Relaxed structures from a DFT study of Ge on Si's site at the extrinsic stacking fault on (111) in Si (Fd-3m)

They can include metastable forms, forms that only their symmetry keeps from distorting, and reference structures, such as a clean host or a free molecule. Many lattices were held, and may come from another functional. Learned potentials proposed many of the starting structures, and made any amorphous part.

A periodic cell with the fault and a point defect at one site (1 Ge and 239 Si atoms), relaxed in r2SCAN:
240
Lattice="11.54 -6.6626 0 0 13.3252 0 0 0 31.4439" pbc="T T T"
Si 5.77 -3.331 2.339
Si 9.617 -3.331 2.338
Si 0 0 2.339
Si 3.847 0 2.339
Si 7.694 0 2.338
Si 1.924 3.331 2.339
Si 5.77 3.331 2.339
Si 9.617 3.332 2.338
Si 0 6.663 2.339
Si 3.847 6.663 2.339
Si 7.694 6.663 2.339
Si 1.924 9.994 2.338
Si 7.694 -4.442 3.123
Si 1.924 -1.11 3.124
Si 5.77 -1.11 3.123
Si 9.617 -1.11 3.123
Si 0 2.221 3.124
Si 3.847 2.221 3.124
Si 7.694 2.221 3.123
Si 1.924 5.552 3.123
Si 5.77 5.552 3.123
Si 9.617 5.552 3.123
Si 0 8.884 3.124
Si 3.847 8.884 3.123
Si 7.694 -4.442 5.479
Si 1.923 -1.11 5.479
Si 5.77 -1.11 5.478
Si 9.617 -1.11 5.478
Si 0 2.221 5.479
Si 3.847 2.221 5.479
Si 7.694 2.221 5.478
Si 1.924 5.552 5.478
Si 5.77 5.552 5.478
Si 9.617 5.552 5.479
Si 0 8.884 5.479
Si 3.847 8.884 5.478
Si 9.617 -5.552 6.264
Si 3.847 -2.221 6.263
Si 7.693 -2.22 6.262
Si 1.923 1.11 6.264
Si 5.771 1.111 6.262
Si 9.617 1.11 6.263
Si 0 4.442 6.263
Si 3.847 4.442 6.263
Si 7.694 4.442 6.263
Si 1.924 7.773 6.262
Si 5.77 7.774 6.262
Si 0 11.105 6.264
Si 9.617 -5.552 8.619
Si 3.846 -2.221 8.618
Si 7.692 -2.221 8.617
Si 1.923 1.11 8.62
Si 5.77 1.111 8.617
Si 9.616 1.11 8.617
Si 0 4.442 8.618
Si 3.848 4.442 8.618
Si 7.693 4.442 8.618
Si 1.923 7.772 8.617
Si 5.769 7.774 8.617
Si 0 11.105 8.62
Si 5.77 -3.331 9.402
Si 9.615 -3.33 9.401
Si 0 0 9.407
Si 3.848 0.001 9.401
Si 7.693 0 9.402
Si 1.924 3.333 9.401
Si 5.77 3.331 9.402
Si 9.617 3.33 9.401
Si 0 6.663 9.403
Si 3.847 6.663 9.402
Si 7.692 6.663 9.401
Si 1.924 9.992 9.401
Si 5.77 -3.332 11.756
Si 9.615 -3.33 11.753
Si 0 -0.001 11.762
Si 3.849 0 11.754
Si 7.693 0 11.755
Si 1.924 3.333 11.753
Si 5.77 3.331 11.756
Si 9.616 3.329 11.754
Si 0 6.662 11.756
Si 3.847 6.662 11.756
Si 7.691 6.663 11.753
Si 1.924 9.991 11.753
Si 7.694 -4.442 12.544
Si 1.928 -1.114 12.539
Si 5.771 -1.111 12.545
Si 9.616 -1.11 12.544
Si 0 2.226 12.539
Si 3.846 2.221 12.544
Si 7.693 2.22 12.545
Si 9.612 5.549 12.54
Si 1.924 5.553 12.545
Si 5.77 5.552 12.545
Si 0 8.883 12.544
Si 3.847 8.882 12.545
Si 7.695 -4.443 14.918
Si 1.953 -1.127 14.908
Si 5.775 -1.113 14.919
Si 9.616 -1.106 14.919
Si 3.846 2.22 14.918
Si 7.689 2.216 14.919
Si 0.001 2.254 14.909
Si 9.589 5.535 14.909
Si 1.925 5.558 14.919
Si 5.765 5.55 14.919
Si 0 8.883 14.919
Si 3.851 8.88 14.919
Si 5.772 -3.333 15.707
Si 9.614 -3.324 15.707
Ge 0.001 0 15.71
Si 3.856 0 15.708
Si 7.693 -0.001 15.708
Si 1.928 3.339 15.707
Si 5.769 3.33 15.707
Si 9.612 3.323 15.707
Si 0 6.663 15.707
Si 3.847 6.662 15.708
Si 7.685 6.662 15.707
Si 1.928 9.987 15.707
Si 5.771 -3.332 18.059
Si 9.618 -3.331 18.06
Si 0 0 18.096
Si 3.848 -0.001 18.06
Si 7.694 0 18.059
Si 1.923 3.332 18.06
Si 5.77 3.331 18.059
Si 9.617 3.332 18.059
Si 0.001 6.663 18.059
Si 3.848 6.663 18.06
Si 7.695 6.662 18.059
Si 1.925 9.994 18.059
Si 3.848 -2.221 18.847
Si 7.694 -2.221 18.847
Si 5.771 1.11 18.847
Si 9.617 1.111 18.847
Si 0 4.443 18.848
Si 3.847 4.442 18.847
Si 7.693 4.441 18.847
Si 1.924 7.773 18.847
Si 5.771 7.773 18.847
Si 9.613 -5.549 18.855
Si 1.928 1.113 18.854
Si 0.001 11.099 18.854
Si 9.615 -5.551 21.227
Si 3.847 -2.22 21.222
Si 7.693 -2.221 21.221
Si 1.926 1.113 21.227
Si 5.77 1.111 21.222
Si 9.616 1.11 21.221
Si 0 4.442 21.222
Si 3.847 4.443 21.222
Si 7.694 4.442 21.221
Si 1.923 7.773 21.221
Si 5.771 7.773 21.221
Si 0 11.102 21.227
Si 5.77 -3.331 22.01
Si 9.617 -3.329 22.012
Si 0.001 0 22.01
Si 3.849 0 22.012
Si 7.693 0 22.01
Si 1.925 3.334 22.012
Si 5.771 3.332 22.01
Si 9.616 3.33 22.012
Si 0 6.663 22.01
Si 3.847 6.664 22.01
Si 7.693 6.663 22.012
Si 1.925 9.993 22.012
Si 5.77 -3.331 24.363
Si 9.617 -3.33 24.365
Si 0 0 24.363
Si 3.847 0 24.365
Si 7.693 0 24.363
Si 1.924 3.332 24.365
Si 5.77 3.332 24.363
Si 9.616 3.331 24.364
Si 0 6.663 24.363
Si 3.847 6.663 24.363
Si 7.693 6.662 24.365
Si 1.924 9.994 24.365
Si 7.693 -4.442 25.148
Si 1.924 -1.11 25.148
Si 5.771 -1.111 25.148
Si 9.617 -1.11 25.148
Si 0 2.221 25.148
Si 3.847 2.221 25.148
Si 7.693 2.221 25.148
Si 1.923 5.553 25.148
Si 5.77 5.552 25.148
Si 9.617 5.552 25.148
Si 0 8.883 25.148
Si 3.847 8.884 25.148
Si 7.693 -4.442 27.503
Si 1.923 -1.111 27.503
Si 5.771 -1.111 27.503
Si 9.617 -1.11 27.503
Si 0 2.221 27.503
Si 3.847 2.221 27.503
Si 7.693 2.221 27.503
Si 1.923 5.552 27.503
Si 5.77 5.552 27.503
Si 9.617 5.552 27.503
Si 0 8.883 27.503
Si 3.847 8.883 27.503
Si 9.617 -5.552 28.287
Si 3.847 -2.221 28.287
Si 7.694 -2.221 28.288
Si 1.924 1.11 28.287
Si 5.77 1.11 28.288
Si 9.617 1.111 28.288
Si 0 4.442 28.288
Si 3.847 4.442 28.288
Si 7.693 4.442 28.288
Si 1.924 7.773 28.288
Si 5.77 7.773 28.288
Si 0 11.104 28.287
Si 9.617 -5.552 30.643
Si 3.847 -2.221 30.643
Si 7.694 -2.221 30.643
Si 1.924 1.11 30.643
Si 5.77 1.11 30.643
Si 9.617 1.111 30.643
Si 0 4.442 30.643
Si 3.847 4.442 30.643
Si 7.693 4.442 30.643
Si 1.924 7.773 30.643
Si 5.77 7.773 30.643
Si 0 11.104 30.642
Si 5.771 -3.331 31.428
Si 9.617 -3.331 31.427
Si 0 0 31.427
Si 3.847 0 31.427
Si 7.694 0 31.427
Si 1.924 3.331 31.428
Si 5.77 3.331 31.428
Si 9.617 3.332 31.427
Si 0 6.663 31.428
Si 3.847 6.663 31.428
Si 7.694 6.663 31.428
Si 1.924 9.994 31.427

A periodic cell with the fault and a point defect at one site (1 Ge and 239 Si atoms), relaxed in r2SCAN:
240
Lattice="11.54 -6.6626 0 0 13.3252 0 0 0 31.4439" pbc="T T T"
Si 5.77 -3.332 2.339
Si 9.616 -3.332 2.339
Si 0 0 2.338
Si 3.846 -0.001 2.338
Si 7.693 0 2.338
Si 1.923 3.331 2.338
Si 5.77 3.331 2.339
Si 9.616 3.331 2.339
Si 0 6.662 2.339
Si 3.846 6.662 2.338
Si 7.693 6.662 2.339
Si 1.923 9.993 2.338
Si 7.693 -4.442 3.124
Si 1.923 -1.111 3.123
Si 5.77 -1.111 3.123
Si 9.616 -1.111 3.123
Si 0 2.22 3.123
Si 3.846 2.22 3.123
Si 7.693 2.22 3.123
Si 1.923 5.552 3.123
Si 5.77 5.552 3.123
Si 9.617 5.552 3.123
Si 0 8.883 3.124
Si 3.847 8.883 3.123
Si 7.693 -4.442 5.479
Si 1.923 -1.111 5.478
Si 5.77 -1.111 5.478
Si 9.616 -1.11 5.478
Si 0 2.221 5.478
Si 3.846 2.22 5.478
Si 7.693 2.22 5.478
Si 1.923 5.552 5.478
Si 5.77 5.552 5.479
Si 9.618 5.552 5.478
Si 0 8.883 5.479
Si 3.847 8.882 5.478
Si 9.617 -5.553 6.264
Si 7.693 -2.221 6.263
Si 1.923 1.11 6.263
Si 5.77 1.11 6.263
Si 9.617 1.11 6.264
Si -0.001 4.442 6.261
Si 3.846 4.441 6.263
Si 7.695 4.442 6.261
Si 1.923 7.773 6.263
Si 5.77 7.772 6.264
Si 0 11.104 6.264
Si 3.847 11.103 6.261
Si 9.617 -5.552 8.619
Si 7.693 -2.221 8.619
Si 11.538 -2.219 8.615
Si 1.923 1.11 8.618
Si 5.77 1.109 8.618
Si 9.617 1.111 8.619
Si 3.847 4.442 8.618
Si 7.696 4.442 8.615
Si 1.924 7.773 8.619
Si 5.77 7.772 8.619
Si 0.001 11.104 8.619
Si 3.847 11.101 8.615
Si 5.77 -3.332 9.403
Si 9.617 -3.331 9.403
Si 0 0 9.404
Si 3.847 -0.004 9.398
Si 7.694 0 9.403
Si 1.92 3.333 9.398
Si 5.773 3.332 9.397
Si 9.617 3.332 9.403
Si 0 6.663 9.403
Si 3.847 6.662 9.404
Si 7.694 6.662 9.403
Si 1.924 9.994 9.403
Si 1.919 3.333 11.75
Si 5.775 3.334 11.748
Si 5.77 -3.332 11.757
Si 9.616 -3.332 11.757
Si 0 0 11.757
Si 3.846 -0.005 11.75
Si 7.693 -0.001 11.757
Si 9.616 3.331 11.757
Si 0 6.662 11.757
Si 3.847 6.662 11.757
Si 7.693 6.661 11.757
Si 1.923 9.993 11.757
Si 7.693 -4.443 12.545
Si 1.923 -1.112 12.545
Si 5.77 -1.111 12.545
Si 9.617 -1.111 12.545
Si -0.001 2.221 12.545
Si 3.848 2.221 12.507
Si 7.693 2.22 12.546
Si 1.923 5.552 12.546
Si 5.77 5.552 12.546
Si 9.617 5.552 12.546
Si 0 8.883 12.545
Si 3.847 8.883 12.545
Si 7.694 -4.442 14.92
Si 11.532 -4.441 14.92
Si 5.773 -1.119 14.92
Si 9.616 -1.11 14.92
Ge 3.846 2.219 14.916
Si 7.702 2.221 14.92
Si 1.918 5.559 14.92
Si 5.775 5.558 14.92
Si 9.618 5.553 14.92
Si 0 8.884 14.92
Si 3.847 8.882 14.92
Si 1.92 12.207 14.919
Si 9.612 -3.33 15.708
Si 0.001 0 15.709
Si 3.847 -0.034 15.72
Si 7.692 -0.001 15.708
Si 11.536 0.004 15.708
Si 1.895 3.347 15.719
Si 5.798 3.346 15.717
Si 9.621 3.332 15.709
Si 3.847 6.661 15.708
Si 7.697 6.665 15.709
Si 1.923 9.988 15.708
Si 5.771 9.988 15.709
Si 5.771 -3.333 18.061
Si 9.617 -3.331 18.06
Si 0 0 18.06
Si 3.848 -0.005 18.067
Si 7.694 -0.001 18.06
Si 1.919 3.334 18.066
Si 5.775 3.333 18.065
Si 9.618 3.332 18.061
Si 0 6.663 18.06
Si 3.847 6.663 18.06
Si 7.695 6.663 18.061
Si 1.924 9.993 18.06
Si 9.617 -5.552 18.848
Si 7.693 -2.222 18.848
Si 1.923 1.11 18.847
Si 5.771 1.11 18.847
Si 9.617 1.111 18.848
Si 3.847 4.442 18.846
Si 1.923 7.773 18.848
Si 5.771 7.772 18.848
Si 0.001 11.104 18.848
Si 11.537 -2.219 18.852
Si 7.697 4.443 18.853
Si 3.847 11.1 18.852
Si 9.618 -5.552 21.222
Si 7.694 -2.221 21.222
Si 1.924 1.111 21.221
Si 5.771 1.111 21.222
Si 9.617 1.111 21.222
Si -0.001 4.443 21.225
Si 3.848 4.442 21.221
Si 7.696 4.443 21.225
Si 1.924 7.773 21.222
Si 5.771 7.773 21.222
Si 0.001 11.104 21.222
Si 3.847 11.103 21.225
Si 5.771 -3.332 22.011
Si 9.617 -3.331 22.011
Si 0.001 0 22.01
Si 3.848 0 22.01
Si 7.694 0 22.01
Si 1.924 3.332 22.01
Si 5.771 3.332 22.01
Si 9.619 3.331 22.012
Si 0.001 6.663 22.011
Si 3.848 6.663 22.01
Si 7.695 6.664 22.012
Si 1.924 9.993 22.011
Si 5.771 -3.332 24.364
Si 9.617 -3.331 24.364
Si 0.001 0 24.363
Si 3.847 0 24.363
Si 7.694 0 24.363
Si 1.924 3.331 24.363
Si 5.77 3.332 24.363
Si 9.617 3.331 24.365
Si 0 6.663 24.364
Si 3.847 6.662 24.363
Si 7.694 6.663 24.365
Si 1.923 9.993 24.364
Si 7.694 -4.441 25.149
Si 1.924 -1.11 25.147
Si 5.771 -1.11 25.147
Si 9.617 -1.11 25.148
Si 0.001 2.221 25.147
Si 3.847 2.221 25.147
Si 7.694 2.221 25.148
Si 1.924 5.552 25.147
Si 5.771 5.552 25.148
Si 9.618 5.552 25.148
Si 0.001 8.883 25.149
Si 3.847 8.883 25.148
Si 7.693 -4.442 27.504
Si 1.923 -1.111 27.503
Si 5.77 -1.111 27.503
Si 9.617 -1.111 27.503
Si 0 2.221 27.503
Si 3.847 2.221 27.502
Si 7.693 2.221 27.503
Si 1.923 5.552 27.503
Si 5.77 5.552 27.503
Si 9.617 5.552 27.503
Si 0 8.883 27.504
Si 3.847 8.883 27.503
Si 9.617 -5.552 28.288
Si 3.847 -2.221 28.287
Si 7.693 -2.221 28.288
Si 1.924 1.11 28.287
Si 5.77 1.11 28.287
Si 9.617 1.11 28.288
Si 0 4.442 28.287
Si 3.847 4.442 28.287
Si 7.694 4.442 28.288
Si 1.924 7.773 28.288
Si 5.77 7.773 28.288
Si 0 11.104 28.288
Si 9.617 -5.553 30.643
Si 3.846 -2.221 30.642
Si 7.693 -2.221 30.643
Si 1.923 1.11 30.642
Si 5.77 1.11 30.642
Si 9.616 1.11 30.643
Si 0 4.441 30.643
Si 3.847 4.441 30.642
Si 7.693 4.442 30.643
Si 1.923 7.772 30.643
Si 5.77 7.773 30.643
Si 0 11.104 30.643
Si 5.77 -3.332 31.427
Si 9.617 -3.331 31.428
Si 0 0 31.427
Si 3.847 0 31.427
Si 7.693 0 31.427
Si 1.923 3.331 31.427
Si 5.77 3.331 31.428
Si 9.617 3.331 31.428
Si 0 6.662 31.427
Si 3.847 6.662 31.427
Si 7.693 6.663 31.428
Si 1.923 9.994 31.427

A periodic cell with the fault and a point defect at one site (1 Ge and 239 Si atoms), relaxed in r2SCAN:
240
Lattice="11.54 -6.6626 0 0 13.3252 0 0 0 31.4439" pbc="T T T"
Si 5.77 -3.332 2.339
Si 9.616 -3.332 2.339
Si 0 -0.001 2.337
Si 3.846 -0.001 2.339
Si 7.693 -0.001 2.338
Si 1.923 3.33 2.338
Si 5.77 3.33 2.338
Si 9.616 3.33 2.338
Si 0 6.661 2.339
Si 3.846 6.661 2.337
Si 7.693 6.662 2.338
Si 1.923 9.993 2.338
Si 1.923 -1.111 3.123
Si 5.77 -1.111 3.123
Si 9.616 -1.111 3.122
Si 0 2.22 3.123
Si 3.846 2.22 3.123
Si 7.693 2.22 3.123
Si 1.923 5.551 3.123
Si 5.77 5.551 3.123
Si 9.617 5.551 3.122
Si 0 8.882 3.123
Si 3.847 8.882 3.122
Si 7.693 8.882 3.124
Si 5.769 -1.112 5.478
Si 9.614 -1.111 5.477
Si -0.001 2.22 5.478
Si 3.846 2.22 5.479
Si 7.693 2.22 5.478
Si 1.923 5.551 5.478
Si 5.769 5.551 5.478
Si 9.617 5.552 5.477
Si 0 8.882 5.479
Si 3.846 8.881 5.477
Si 7.692 8.882 5.479
Si 1.923 12.214 5.478
Si 9.616 -5.553 6.263
Si 7.692 -2.222 6.263
Si 11.538 -2.221 6.26
Si 1.923 1.109 6.264
Si 5.769 1.11 6.264
Si 9.616 1.11 6.263
Si 3.846 4.441 6.264
Si 7.695 4.442 6.26
Si 1.923 7.772 6.263
Si 5.769 7.771 6.264
Si 0 11.103 6.263
Si 3.846 11.101 6.26
Si 9.615 -5.552 8.618
Si 7.691 -2.222 8.619
Si 11.535 -2.22 8.614
Si 1.922 1.109 8.62
Si 5.769 1.109 8.619
Si 9.616 1.11 8.619
Si 3.846 4.441 8.62
Si 7.695 4.442 8.614
Si 1.922 7.772 8.619
Si 5.769 7.771 8.619
Si -0.001 11.104 8.619
Si 3.845 11.1 8.614
Si 9.615 -3.332 9.403
Si 3.846 -0.006 9.398
Si 7.693 -0.001 9.404
Si 1.918 3.333 9.398
Si 5.773 3.332 9.398
Si 9.616 3.331 9.403
Si -0.001 6.662 9.403
Si 3.845 6.662 9.404
Si 7.693 6.662 9.403
Si 11.538 6.662 9.403
Si 1.922 9.992 9.403
Si 5.769 9.992 9.403
Si 3.846 -0.034 11.747
Si 1.893 3.348 11.747
Si 5.797 3.348 11.747
Si 9.61 -3.33 11.757
Si 0 0 11.757
Si 7.691 0 11.757
Si 11.534 0.004 11.757
Si 9.62 3.333 11.757
Si 3.846 6.66 11.757
Si 7.696 6.665 11.756
Si 1.921 9.988 11.757
Si 5.771 9.987 11.757
Si 11.531 -4.441 12.547
Si 5.772 -1.119 12.546
Si 9.614 -1.11 12.546
Ge 3.845 2.221 12.548
Si 7.7 2.222 12.546
Si 1.916 5.559 12.547
Si 5.774 5.559 12.548
Si 9.617 5.553 12.547
Si -0.001 8.884 12.547
Si 3.846 8.881 12.546
Si 7.693 8.882 12.547
Si 1.919 12.207 12.546
Si 7.692 -4.442 14.921
Si 11.538 -4.441 14.921
Si 1.923 -1.111 14.921
Si 5.769 -1.109 14.92
Si 9.617 -1.11 14.92
Si 7.694 2.221 14.921
Si 1.924 5.552 14.921
Si 5.77 5.552 14.922
Si 9.616 5.552 14.921
Si 0 8.884 14.921
Si 3.847 8.884 14.92
Si 3.847 2.221 14.957
Si 5.769 -3.33 15.709
Si 9.615 -3.331 15.709
Si -0.001 0 15.708
Si 3.846 -0.004 15.716
Si 7.693 0 15.708
Si 1.919 3.333 15.715
Si 5.774 3.333 15.716
Si 9.617 3.331 15.709
Si 0 6.662 15.708
Si 3.847 6.663 15.709
Si 7.693 6.663 15.709
Si 1.923 9.994 15.709
Si 5.771 -3.332 18.06
Si 9.618 -3.331 18.061
Si 0.001 0.001 18.06
Si 3.847 -0.003 18.065
Si 7.694 0 18.06
Si 1.921 3.333 18.065
Si 5.774 3.333 18.066
Si 9.618 3.332 18.061
Si 0.001 6.664 18.06
Si 3.847 6.663 18.061
Si 7.695 6.662 18.061
Si 1.924 9.994 18.06
Si 9.617 -5.552 18.848
Si 7.694 -2.221 18.848
Si 1.923 1.111 18.849
Si 5.771 1.11 18.849
Si 9.617 1.111 18.848
Si 3.847 4.442 18.848
Si 1.924 7.774 18.848
Si 5.771 7.773 18.848
Si 0.001 11.105 18.848
Si 11.539 -2.219 18.851
Si 7.696 4.443 18.852
Si 3.848 11.102 18.851
Si 9.618 -5.552 21.222
Si 3.848 -2.222 21.224
Si 7.694 -2.221 21.222
Si 1.924 1.11 21.222
Si 5.771 1.11 21.223
Si 9.617 1.111 21.222
Si 0 4.443 21.224
Si 3.847 4.442 21.222
Si 7.695 4.442 21.225
Si 1.924 7.773 21.222
Si 5.771 7.772 21.222
Si 0.001 11.104 21.222
Si 5.772 -3.332 22.011
Si 9.617 -3.331 22.011
Si 0.001 0 22.01
Si 3.848 -0.001 22.01
Si 7.695 0 22.01
Si 1.924 3.332 22.01
Si 5.771 3.331 22.01
Si 9.619 3.331 22.011
Si 0.001 6.664 22.011
Si 3.848 6.663 22.01
Si 7.695 6.663 22.011
Si 1.924 9.994 22.011
Si 5.771 -3.332 24.364
Si 9.617 -3.332 24.364
Si 0.001 0 24.363
Si 3.847 -0.001 24.364
Si 7.694 -0.001 24.364
Si 1.924 3.331 24.363
Si 5.771 3.331 24.363
Si 9.617 3.331 24.364
Si 0 6.662 24.364
Si 3.847 6.662 24.363
Si 7.694 6.663 24.364
Si 1.924 9.993 24.364
Si 7.694 -4.442 25.148
Si 1.924 -1.111 25.147
Si 5.771 -1.111 25.148
Si 9.617 -1.111 25.148
Si 0.001 2.22 25.147
Si 3.847 2.22 25.147
Si 7.694 2.22 25.148
Si 1.924 5.552 25.147
Si 5.771 5.552 25.147
Si 9.617 5.552 25.147
Si 0.001 8.883 25.148
Si 3.847 8.883 25.148
Si 7.694 -4.442 27.503
Si 1.924 -1.111 27.502
Si 5.77 -1.111 27.503
Si 9.617 -1.111 27.503
Si 0 2.22 27.502
Si 3.847 2.22 27.502
Si 7.693 2.22 27.503
Si 1.924 5.551 27.503
Si 5.77 5.551 27.502
Si 9.617 5.551 27.502
Si 0 8.883 27.503
Si 3.847 8.883 27.503
Si 9.617 -5.553 28.287
Si 3.847 -2.222 28.288
Si 7.694 -2.222 28.288
Si 1.924 1.11 28.287
Si 5.77 1.11 28.287
Si 9.617 1.11 28.288
Si 0 4.441 28.287
Si 3.847 4.441 28.287
Si 7.694 4.441 28.287
Si 1.924 7.772 28.287
Si 5.77 7.772 28.287
Si 0 11.104 28.287
Si 9.617 -5.553 30.642
Si 3.847 -2.222 30.643
Si 7.693 -2.222 30.643
Si 1.923 1.11 30.642
Si 5.77 1.11 30.642
Si 9.617 1.109 30.643
Si 0 4.441 30.643
Si 3.847 4.441 30.642
Si 7.693 4.441 30.642
Si 1.923 7.772 30.643
Si 5.77 7.772 30.642
Si 0 11.103 30.642
Si 5.77 -3.332 31.428
Si 9.617 -3.332 31.428
Si 0 -0.001 31.426
Si 3.847 -0.001 31.427
Si 7.693 -0.001 31.427
Si 1.924 3.33 31.427
Si 5.77 3.331 31.427
Si 9.617 3.331 31.427
Si 0 6.662 31.427
Si 3.847 6.661 31.427
Si 7.693 6.662 31.427
Si 1.923 9.993 31.427

A periodic cell with the fault and a point defect at one site (1 Ge and 239 Si atoms), relaxed in r2SCAN:
240
Lattice="11.54 -6.6626 0 0 13.3252 0 0 0 31.4439" pbc="T T T"
Si 5.769 -3.331 2.337
Si 9.617 -3.332 2.338
Si 0 -0.001 2.338
Si 3.847 -0.001 2.338
Si 7.694 -0.001 2.338
Si 1.924 3.331 2.337
Si 5.771 3.331 2.337
Si 9.617 3.33 2.337
Si 0 6.661 2.337
Si 3.847 6.662 2.338
Si 7.693 6.662 2.338
Si 1.924 9.993 2.337
Si 7.693 -4.442 3.121
Si 1.924 -1.111 3.122
Si 5.77 -1.111 3.123
Si 9.617 -1.111 3.123
Si 0 2.221 3.122
Si 3.848 2.221 3.12
Si 7.694 2.22 3.123
Si 1.924 5.552 3.123
Si 5.77 5.552 3.123
Si 9.617 5.551 3.122
Si 0 8.882 3.12
Si 3.847 8.883 3.123
Si 7.691 -4.441 5.475
Si 1.924 -1.111 5.477
Si 5.77 -1.111 5.479
Si 9.616 -1.111 5.479
Si 0 2.221 5.477
Si 3.849 2.222 5.475
Si 7.693 2.22 5.478
Si 1.923 5.552 5.478
Si 5.77 5.552 5.479
Si 9.616 5.551 5.477
Si 0 8.881 5.474
Si 3.847 8.883 5.478
Si 9.614 -5.551 6.258
Si 3.847 -2.221 6.264
Si 7.693 -2.221 6.263
Si 1.926 1.112 6.258
Si 5.77 1.11 6.263
Si 9.617 1.11 6.263
Si 0 4.442 6.263
Si 3.847 4.441 6.263
Si 7.693 4.441 6.263
Si 1.923 7.773 6.263
Si 5.77 7.773 6.263
Si 0 11.101 6.258
Si 9.612 -5.55 8.612
Si 3.847 -2.221 8.619
Si 7.693 -2.222 8.619
Si 1.927 1.113 8.611
Si 5.768 1.11 8.619
Si 9.616 1.11 8.619
Si -0.001 4.443 8.619
Si 3.846 4.442 8.619
Si 7.692 4.441 8.619
Si 1.923 7.773 8.619
Si 5.77 7.773 8.619
Si -0.001 11.099 8.612
Si 5.77 -3.332 9.404
Si 9.617 -3.33 9.404
Si 0 0 9.367
Si 3.846 -0.001 9.404
Si 7.692 0 9.403
Si 1.922 3.332 9.404
Si 5.769 3.33 9.404
Si 9.615 3.331 9.404
Si 0 6.664 9.404
Si 3.846 6.663 9.403
Si 7.693 6.661 9.403
Si 1.924 9.994 9.404
Si 5.771 -3.333 11.758
Si 9.612 -3.325 11.758
Si 3.854 -0.001 11.758
Si 7.692 0 11.757
Si 1.926 3.338 11.758
Si 5.767 3.33 11.758
Si 9.612 3.325 11.758
Si -0.001 6.664 11.758
Si 3.846 6.662 11.757
Si 7.684 6.662 11.757
Ge 11.538 6.662 11.756
Si 1.927 9.987 11.758
Si 7.694 -4.443 12.548
Si 5.775 -1.112 12.547
Si 9.615 -1.106 12.547
Si 3.845 2.22 12.548
Si 7.689 2.217 12.547
Si 1.924 5.557 12.547
Si 5.765 5.55 12.547
Si 0 8.884 12.548
Si 3.85 8.88 12.547
Si 1.951 -1.127 12.558
Si 0 2.253 12.559
Si 9.587 5.536 12.559
Si 7.694 -4.443 14.922
Si 1.928 -1.114 14.928
Si 5.771 -1.112 14.921
Si 9.616 -1.11 14.921
Si 0 2.226 14.928
Si 3.846 2.22 14.922
Si 7.692 2.219 14.922
Si 9.613 5.548 14.928
Si 1.924 5.553 14.921
Si 5.769 5.551 14.922
Si 0 8.884 14.922
Si 3.847 8.882 14.922
Si 5.771 -3.333 15.709
Si 9.615 -3.33 15.712
Si 0 0 15.704
Si 3.849 0 15.712
Si 7.693 -0.001 15.71
Si 1.925 3.333 15.712
Si 5.769 3.33 15.709
Si 9.615 3.327 15.712
Si 0 6.662 15.709
Si 3.847 6.662 15.71
Si 7.691 6.662 15.711
Si 1.924 9.991 15.712
Si 5.77 -3.332 18.061
Si 9.616 -3.331 18.062
Si 0.001 0 18.057
Si 3.849 0 18.062
Si 7.694 -0.001 18.061
Si 1.925 3.332 18.063
Si 5.771 3.331 18.061
Si 9.617 3.329 18.063
Si 0.001 6.662 18.06
Si 3.847 6.662 18.062
Si 7.693 6.662 18.062
Si 1.924 9.992 18.063
Si 9.617 -5.553 18.847
Si 3.847 -2.222 18.849
Si 7.693 -2.221 18.849
Si 1.924 1.11 18.847
Si 5.771 1.11 18.849
Si 9.617 1.109 18.849
Si 0 4.441 18.848
Si 3.848 4.441 18.849
Si 7.694 4.441 18.849
Si 1.924 7.771 18.849
Si 5.77 7.773 18.849
Si 0.001 11.104 18.847
Si 9.617 -5.553 21.221
Si 3.847 -2.221 21.222
Si 7.693 -2.221 21.223
Si 1.924 1.11 21.221
Si 5.771 1.11 21.223
Si 9.617 1.11 21.223
Si 0 4.441 21.222
Si 3.848 4.441 21.223
Si 7.694 4.441 21.222
Si 1.924 7.772 21.223
Si 5.77 7.773 21.223
Si 0.001 11.104 21.221
Si 5.77 -3.332 22.011
Si 9.617 -3.332 22.009
Si 0.001 0 22.01
Si 3.847 0 22.01
Si 7.694 0 22.011
Si 1.924 3.331 22.009
Si 5.771 3.331 22.011
Si 9.618 3.331 22.01
Si 0.001 6.662 22.01
Si 3.847 6.662 22.011
Si 7.694 6.663 22.01
Si 1.924 9.993 22.01
Si 5.77 -3.332 24.364
Si 9.617 -3.332 24.363
Si 0 -0.001 24.363
Si 3.847 0 24.363
Si 7.694 0 24.364
Si 1.924 3.33 24.363
Si 5.77 3.331 24.364
Si 9.617 3.331 24.363
Si 0 6.662 24.363
Si 3.847 6.662 24.364
Si 7.694 6.662 24.363
Si 1.923 9.993 24.363
Si 7.694 -4.442 25.148
Si 1.924 -1.111 25.147
Si 5.77 -1.111 25.148
Si 9.617 -1.111 25.147
Si 0 2.22 25.147
Si 3.847 2.221 25.147
Si 7.694 2.221 25.147
Si 1.924 5.551 25.147
Si 5.77 5.552 25.147
Si 9.617 5.552 25.147
Si 0 8.883 25.147
Si 3.847 8.883 25.148
Si 7.693 -4.442 27.503
Si 1.924 -1.111 27.502
Si 5.77 -1.111 27.503
Si 9.617 -1.111 27.502
Si 0 2.22 27.502
Si 3.847 2.22 27.502
Si 7.694 2.22 27.502
Si 1.924 5.551 27.502
Si 5.77 5.552 27.502
Si 9.617 5.552 27.502
Si 0 8.883 27.502
Si 3.847 8.883 27.503
Si 9.617 -5.553 28.287
Si 3.847 -2.221 28.287
Si 7.694 -2.221 28.287
Si 1.924 1.11 28.287
Si 5.77 1.11 28.287
Si 9.617 1.11 28.287
Si 0 4.441 28.286
Si 3.847 4.441 28.287
Si 7.694 4.441 28.287
Si 1.924 7.772 28.287
Si 5.77 7.773 28.287
Si 0 11.104 28.287
Si 9.617 -5.553 30.642
Si 3.847 -2.221 30.642
Si 7.693 -2.222 30.642
Si 1.924 1.11 30.642
Si 5.771 1.11 30.642
Si 9.617 1.11 30.642
Si 0 4.441 30.641
Si 3.847 4.441 30.642
Si 7.694 4.441 30.641
Si 1.924 7.772 30.642
Si 5.77 7.773 30.642
Si 0 11.104 30.642
Si 5.77 -3.331 31.427
Si 9.617 -3.332 31.427
Si 0 0 31.427
Si 3.847 0 31.427
Si 7.694 0 31.427
Si 1.924 3.331 31.426
Si 5.771 3.331 31.426
Si 9.617 3.331 31.426
Si 0 6.661 31.426
Si 3.847 6.662 31.427
Si 7.694 6.662 31.427
Si 1.924 9.993 31.426
